Relaxed structures: P6/mmm SrAg5(0001) on Pnma SrZnO2(001)

2 cells of SrAg5(0001) on 3 of SrZnO2(001), with [11-20] along [100]; the film is strained by +1.7% and +1.3% in the plane and −1.1% along its normal. The learned potential PET-MAD placed the film on the substrate, for up to three pairs of terminations. DFT then relaxed up to 6 Å on each side of the interface, with the rest of the substrate held and the rest of the film rigid, and the same atoms of each slab alone.

The interface (30 Ag, 48 O, 30 Sr and 24 Zn atoms), relaxed in r2SCAN+rVV10:
132
Lattice="0 5.7911 0 -9.9988 0 0 0 0 48" pbc="T T F"
O -7.498 4.408 6.716
O -4.165 4.408 6.716
O -0.833 4.408 6.716
Zn -9.165 3.937 7.414
Zn -5.832 3.937 7.414
Zn -2.499 3.937 7.414
Sr -7.499 0.884 7.668
Sr -4.166 0.884 7.668
Sr -0.833 0.884 7.668
O -9.166 2.442 8.714
O -5.834 2.442 8.714
O -2.501 2.442 8.714
O -9.167 5.423 9.039
O -5.834 5.423 9.039
O -2.501 5.423 9.039
Sr -7.499 3.903 10.153
Sr -4.166 3.903 10.153
Sr -0.833 3.903 10.153
Zn -9.165 1.105 10.276
Zn -5.832 1.105 10.276
Zn -2.499 1.105 10.276
O -7.498 1.493 11.252
O -4.165 1.493 11.252
O -0.832 1.493 11.252
O -9.165 4.286 12.14
O -5.833 4.286 12.14
O -2.5 4.286 12.14
Sr -9.165 1.783 13.171
Sr -5.833 1.783 13.171
Sr -2.5 1.783 13.171
Zn -7.499 4.606 13.157
Zn -4.166 4.606 13.157
Zn -0.833 4.606 13.157
O -7.499 0.29 14.427
O -4.166 0.29 14.427
O -0.833 0.29 14.427
O -7.499 3.185 14.599
O -4.166 3.185 14.599
O -0.833 3.185 14.599
Zn -7.499 1.711 15.868
Zn -4.166 1.711 15.868
Zn -0.833 1.711 15.868
Sr -9.165 4.679 15.854
Sr -5.833 4.679 15.854
Sr -2.5 4.679 15.854
O -9.165 1.391 16.886
O -5.833 1.391 16.886
O -2.5 1.391 16.886
O -7.499 4.4 17.799
O -4.166 4.4 17.799
O -0.833 4.4 17.799
Sr -7.499 1.112 18.83
Sr -4.166 1.112 18.83
Sr -0.833 1.112 18.83
Zn -9.165 4.08 18.816
Zn -5.833 4.08 18.816
Zn -2.5 4.08 18.816
O -9.165 2.606 20.085
O -5.833 2.606 20.085
O -2.5 2.606 20.085
O -9.165 5.501 20.258
O -5.833 5.501 20.258
O -2.5 5.501 20.258
Zn -9.165 1.185 21.527
Zn -5.833 1.185 21.527
Zn -2.5 1.185 21.527
Sr -7.499 4.008 21.513
Sr -4.166 4.008 21.513
Sr -0.833 4.008 21.513
O -7.499 1.505 22.545
O -4.166 1.505 22.545
O -0.833 1.505 22.545
O -9.157 4.326 23.431
O -2.509 4.326 23.432
O -5.833 4.307 23.472
Zn -7.5 4.665 24.45
Zn -4.166 4.664 24.45
Zn -0.834 4.684 24.389
Sr -9.153 1.84 24.471
Sr -2.514 1.84 24.472
Sr -5.833 1.821 24.552
O -0.834 0.351 25.654
O -7.466 0.322 25.778
O -4.201 0.322 25.778
O -7.576 3.225 25.893
O -4.091 3.225 25.893
O -0.834 3.272 25.869
Sr -9.169 4.774 27.005
Sr -2.498 4.774 27.005
Zn -0.834 1.825 27.139
Sr -5.834 4.581 27.063
Zn -7.576 1.748 27.316
Zn -4.092 1.748 27.316
O -5.834 2.173 28.016
O -9.266 1.251 28.113
O -2.401 1.251 28.113
Sr -0.836 0.655 29.997
Ag -9.371 3.505 30.015
Ag -2.303 3.505 30.016
Ag -7.341 5.462 30.022
Ag -4.331 5.462 30.023
Sr -5.836 2.635 30.306
Ag -8.346 1.518 32.255
Ag -3.327 1.518 32.254
Ag -5.837 0.079 32.374
Ag -0.837 2.967 32.366
Ag -8.33 4.41 32.405
Ag -3.344 4.409 32.406
Sr -0.837 0.043 34.581
Ag -7.514 0.115 34.593
Ag -4.16 0.114 34.593
Ag -9.164 2.921 34.593
Ag -2.509 2.921 34.593
Sr -5.837 3 34.646
Ag -5.837 0.074 36.849
Ag -8.338 1.516 36.85
Ag -3.336 1.517 36.849
Ag -0.838 2.97 36.849
Ag -8.336 4.413 36.849
Ag -3.339 4.412 36.85
Ag -7.5 0.076 39.082
Ag -4.17 0.073 39.082
Ag -9.17 2.969 39.082
Ag -2.501 2.971 39.082
Sr -0.836 0.072 39.208
Sr -5.835 2.967 39.208
Ag -5.841 0.075 41.307
Ag -8.343 1.52 41.303
Ag -3.342 1.523 41.303
Ag -0.842 2.971 41.307
Ag -8.341 4.418 41.303
Ag -3.343 4.415 41.303

The strained slab of P6/mmm SrAg5(0001) alone (30 Ag and 6 Sr atoms), relaxed in r2SCAN+rVV10:
36
Lattice="0 5.7911 0 -9.9988 0 0 0 0 25.6" pbc="T T F"
Ag -9.203 3.137 7.191
Ag -2.487 3.138 7.188
Ag -7.499 5.672 7.187
Ag -4.196 5.664 7.181
Sr -0.846 0.198 7.439
Sr -5.846 2.823 7.441
Ag -8.343 1.505 9.39
Ag -3.349 1.506 9.384
Ag -5.844 0.046 9.455
Ag -0.845 2.973 9.467
Ag -8.345 4.403 9.524
Ag -3.342 4.401 9.524
Ag -7.502 0.11 11.71
Ag -4.175 0.108 11.707
Ag -9.172 2.902 11.709
Ag -2.508 2.902 11.709
Sr -0.842 0.014 11.806
Sr -5.839 2.987 11.805
Ag -5.837 0.058 13.961
Ag -8.339 1.5 13.962
Ag -3.337 1.501 13.961
Ag -0.838 2.953 13.961
Ag -8.336 4.396 13.961
Ag -3.34 4.396 13.962
Ag -7.501 0.06 16.194
Ag -4.171 0.057 16.194
Ag -9.17 2.953 16.194
Ag -2.502 2.955 16.194
Sr -0.836 0.056 16.32
Sr -5.836 2.951 16.32
Ag -5.842 0.059 18.419
Ag -8.344 1.504 18.415
Ag -3.343 1.506 18.415
Ag -0.842 2.954 18.419
Ag -8.342 4.402 18.415
Ag -3.344 4.399 18.415

The interface (30 Ag, 48 O, 30 Sr and 24 Zn atoms), relaxed in r2SCAN+rVV10:
132
Lattice="0 5.7911 0 -9.9988 0 0 0 0 48" pbc="T T F"
O -7.498 4.408 6.701
O -4.165 4.408 6.701
O -0.833 4.408 6.701
Zn -9.165 3.937 7.399
Zn -5.832 3.937 7.399
Zn -2.499 3.937 7.399
Sr -7.499 0.884 7.654
Sr -4.166 0.884 7.654
Sr -0.833 0.884 7.654
O -9.166 2.442 8.7
O -5.834 2.442 8.7
O -2.501 2.442 8.7
O -9.167 5.423 9.024
O -5.834 5.423 9.024
O -2.501 5.423 9.024
Sr -7.499 3.903 10.139
Sr -4.166 3.903 10.139
Sr -0.833 3.903 10.139
Zn -9.165 1.105 10.262
Zn -5.832 1.105 10.262
Zn -2.499 1.105 10.262
O -7.498 1.493 11.238
O -4.165 1.493 11.238
O -0.832 1.493 11.238
O -9.165 4.286 12.125
O -5.833 4.286 12.125
O -2.5 4.286 12.125
Zn -7.499 4.606 13.143
Zn -4.166 4.606 13.143
Zn -0.833 4.606 13.143
Sr -9.165 1.783 13.157
Sr -5.833 1.783 13.157
Sr -2.5 1.783 13.157
O -7.499 0.29 14.412
O -4.166 0.29 14.412
O -0.833 0.29 14.412
O -7.499 3.185 14.584
O -4.166 3.185 14.584
O -0.833 3.185 14.584
Sr -9.165 4.679 15.839
Sr -5.833 4.679 15.839
Sr -2.5 4.679 15.839
Zn -7.499 1.711 15.854
Zn -4.166 1.711 15.854
Zn -0.833 1.711 15.854
O -9.165 1.391 16.871
O -5.833 1.391 16.871
O -2.5 1.391 16.871
O -7.499 4.4 17.784
O -4.166 4.4 17.784
O -0.833 4.4 17.784
Sr -7.499 1.112 18.816
Sr -4.166 1.112 18.816
Sr -0.833 1.112 18.816
Zn -9.165 4.08 18.801
Zn -5.833 4.08 18.801
Zn -2.5 4.08 18.801
O -9.165 2.606 20.071
O -5.833 2.606 20.071
O -2.5 2.606 20.071
O -9.165 5.501 20.243
O -5.833 5.501 20.243
O -2.5 5.501 20.243
Zn -9.165 1.185 21.513
Zn -5.833 1.185 21.513
Zn -2.5 1.185 21.513
Sr -7.499 4.008 21.498
Sr -4.166 4.008 21.498
Sr -0.833 4.008 21.498
O -7.499 1.505 22.53
O -4.166 1.505 22.53
O -0.833 1.505 22.53
O -9.162 4.296 23.435
O -5.833 4.293 23.416
O -2.504 4.296 23.435
Zn -7.484 4.696 24.409
Zn -4.182 4.696 24.409
Zn -0.834 4.697 24.4
Sr -9.166 1.877 24.486
Sr -5.833 1.871 24.484
Sr -2.499 1.877 24.486
O -7.493 0.369 25.661
O -4.173 0.369 25.661
O -0.834 0.374 25.654
O -7.485 3.326 25.936
O -4.181 3.326 25.936
O -0.834 3.311 25.936
Sr -9.17 4.845 27.014
Sr -2.496 4.845 27.014
Sr -5.833 4.817 27.119
Zn -7.494 1.834 27.192
Zn -4.171 1.834 27.192
Zn -0.834 1.843 27.246
O -5.833 1.317 27.953
O -9.159 1.359 27.965
O -2.507 1.359 27.965
Ag -8.437 0.762 30.049
Ag -3.232 0.762 30.049
Ag -5.834 2.29 30.023
Ag -8.275 3.675 30.074
Ag -3.394 3.675 30.074
Ag -0.835 4.875 30.103
Sr -5.834 5.047 32.033
Sr -0.835 2.228 32.189
Ag -7.476 2.127 32.279
Ag -4.192 2.127 32.278
Ag -9.152 5.145 32.304
Ag -2.516 5.145 32.304
Ag -5.834 2.197 34.542
Ag -8.328 3.636 34.512
Ag -3.34 3.636 34.512
Ag -0.835 5.094 34.528
Ag -8.33 0.751 34.556
Ag -3.339 0.751 34.556
Ag -7.501 2.192 36.791
Ag -4.168 2.192 36.791
Sr -0.835 2.192 36.791
Ag -9.167 5.088 36.791
Sr -5.834 5.088 36.791
Ag -2.501 5.088 36.791
Ag -8.337 0.745 39.049
Ag -3.338 3.64 39.049
Ag -3.338 0.743 39.052
Ag -5.833 2.195 39.051
Ag -8.337 3.638 39.052
Ag -0.834 5.09 39.051
Sr -0.835 2.196 41.085
Sr -5.835 5.092 41.085
Ag -7.506 2.195 41.325
Ag -4.171 2.2 41.325
Ag -9.17 5.095 41.325
Ag -2.506 5.09 41.325

The strained slab of P6/mmm SrAg5(0001) alone (30 Ag and 6 Sr atoms), relaxed in r2SCAN+rVV10:
36
Lattice="0 5.7911 0 -9.9988 0 0 0 0 25.6" pbc="T T F"
Ag -8.336 0.753 7.17
Ag -3.337 0.752 7.169
Ag -5.836 2.2 7.166
Ag -8.336 3.647 7.169
Ag -3.337 3.648 7.17
Ag -0.836 5.096 7.166
Sr -0.835 2.199 9.22
Sr -5.835 5.095 9.22
Ag -7.49 2.2 9.385
Ag -4.18 2.199 9.385
Ag -9.18 5.095 9.385
Ag -2.491 5.096 9.385
Ag -8.334 0.752 11.619
Ag -3.335 0.752 11.619
Ag -5.834 2.2 11.627
Ag -8.334 3.647 11.619
Ag -3.334 3.647 11.619
Ag -0.835 5.095 11.627
Ag -7.499 2.199 13.883
Ag -4.166 2.198 13.883
Sr -0.834 2.198 13.883
Ag -9.165 5.094 13.883
Sr -5.833 5.094 13.883
Ag -2.5 5.094 13.883
Ag -3.336 0.749 16.143
Ag -8.335 0.751 16.141
Ag -5.831 2.201 16.142
Ag -8.336 3.644 16.143
Ag -3.336 3.647 16.141
Ag -0.832 5.096 16.142
Sr -0.834 2.202 18.177
Sr -5.833 5.098 18.177
Ag -7.504 2.201 18.416
Ag -4.169 2.206 18.417
Ag -9.168 5.101 18.417
Ag -2.505 5.096 18.416
